Relaxed structures: P6/mmm CoSn(10-10) on Pnma Ru2Si(001)

1 cell of CoSn(10-10) on 1 of Ru2Si(001), with [0001] along [010]; the film is strained by +0.6% and −4.1% in the plane and +1.5% along its normal. The learned potential PET-MAD placed the film on the substrate, for up to three pairs of terminations. DFT then relaxed up to 6 Å on each side of the interface, with the rest of the substrate held and the rest of the film rigid, and the same atoms of each slab alone.

The interface (9 Co, 16 Ru, 8 Si and 9 Sn atoms), relaxed in r2SCAN+rVV10:
42
Lattice="4.0035 0 0 0 5.2604 0 0 0 40.32" pbc="T T F"
Ru 3.002 4.013 6.668
Si 3 1.542 6.78
Ru 1.004 5.18 7.444
Ru 0.998 2.482 7.941
Si 3.002 3.625 8.946
Ru 3.002 0.874 9.122
Ru 1.001 4.379 10.003
Si 1.001 1.576 10.295
Ru 3.001 2.708 11.171
Ru 3.003 0.074 11.698
Si 1.001 4.206 12.545
Ru 1.001 1.753 12.783
Ru 3.003 3.508 13.751
Si 3.003 1.054 13.989
Ru 1.001 5.186 14.836
Ru 1.001 2.551 15.391
Si 3.002 3.687 16.215
Ru 3.002 0.89 16.479
Ru 1.001 4.389 17.4
Si 1.001 1.567 17.724
Ru 3.002 2.736 18.521
Ru 3.002 0.069 19.066
Si 1.001 4.193 19.827
Ru 1.001 1.838 20.11
Co 3.002 3.495 21.071
Sn 3.002 0.833 21.575
Sn 1.001 3.379 22.665
Co 3.002 2.181 23.725
Co 3.002 4.673 23.68
Sn 1.001 0.768 24.384
Co 3.002 0.79 25.92
Sn 3.002 3.43 25.97
Sn 1 0.8 27.446
Co 3.001 2.115 28.216
Co 3.003 4.746 28.219
Sn 1 3.43 29.021
Sn 3.007 0.801 30.439
Co 3.001 3.433 30.537
Sn 0.998 3.429 32.178
Co 3 2.014 32.646
Co 2.999 4.846 32.645
Sn 0.998 0.799 33.66

The strained slab of P6/mmm CoSn(10-10) alone (9 Co and 9 Sn atoms), relaxed in r2SCAN+rVV10:
18
Lattice="4.0035 0 0 0 5.2604 0 0 0 25.6" pbc="T T F"
Sn 3.005 0.773 6.698
Co 2.997 3.403 6.661
Sn 0.998 3.401 8.028
Co 3 2.118 8.956
Co 3.001 4.684 8.956
Sn 0.999 0.771 9.664
Co 3.001 0.772 11.209
Sn 3.007 3.401 11.225
Sn 1 0.769 12.725
Co 3.001 2.084 13.495
Co 3.002 4.715 13.498
Sn 0.999 3.4 14.3
Sn 3.006 0.771 15.718
Co 3 3.402 15.815
Sn 0.998 3.399 17.457
Co 3 1.983 17.924
Co 2.999 4.815 17.924
Sn 0.998 0.768 18.939

The interface (9 Co, 16 Ru, 8 Si and 9 Sn atoms), relaxed in r2SCAN+rVV10:
42
Lattice="4.0035 0 0 0 5.2604 0 0 0 40.32" pbc="T T F"
Ru 3.002 4.013 6.695
Si 3 1.542 6.808
Ru 1.004 5.18 7.471
Ru 0.998 2.482 7.969
Si 3.002 3.625 8.974
Ru 3.002 0.874 9.15
Ru 1.001 4.379 10.03
Si 1.001 1.576 10.322
Ru 3.001 2.708 11.199
Ru 3.003 0.074 11.726
Si 1.001 4.206 12.573
Ru 1.001 1.753 12.811
Ru 3.003 3.508 13.778
Si 3.003 1.054 14.016
Ru 1.001 5.186 14.863
Ru 1.001 2.586 15.375
Si 3.002 3.662 16.289
Ru 3.003 0.834 16.52
Ru 1.001 4.416 17.491
Si 1.001 1.682 17.555
Ru 3.003 2.701 18.565
Ru 3.002 5.192 19.086
Ru 1.001 1.286 19.896
Si 1.001 3.823 20.056
Sn 3.002 1.148 21.595
Co 1.001 2.537 22.119
Co 1.001 5.088 22.217
Sn 3.002 3.785 23.009
Sn 1 1.13 24.533
Co 1.001 3.73 24.505
Sn 3.002 3.755 26.041
Co 1.001 2.443 26.809
Co 0.999 5.072 26.806
Sn 3.002 1.127 27.578
Co 0.999 1.129 29.093
Sn 1.005 3.759 29.078
Sn 3.001 1.129 30.638
Co 0.999 2.476 31.346
Co 1 5.042 31.347
Sn 2.999 3.758 32.275
Sn 1.002 1.131 33.605
Co 0.997 3.761 33.642

The strained slab of P6/mmm CoSn(10-10) alone (9 Co and 9 Sn atoms), relaxed in r2SCAN+rVV10:
18
Lattice="4.0035 0 0 0 5.2604 0 0 0 25.6" pbc="T T F"
Sn 3.014 1.458 6.758
Co 1.012 0.253 7.694
Co 1.012 2.663 7.694
Sn 3.014 4.088 8.15
Co 1.012 4.089 9.763
Sn 1.012 1.459 9.918
Sn 3.014 4.088 11.301
Co 1.012 0.143 12.105
Co 1.013 2.774 12.107
Sn 3.014 1.458 12.877
Co 1.012 1.461 14.391
Sn 1.017 4.09 14.376
Sn 3.013 1.46 15.936
Co 1.012 0.113 16.646
Co 1.011 2.807 16.645
Sn 3.011 4.09 17.573
Sn 1.014 1.462 18.903
Co 1.009 4.092 18.94
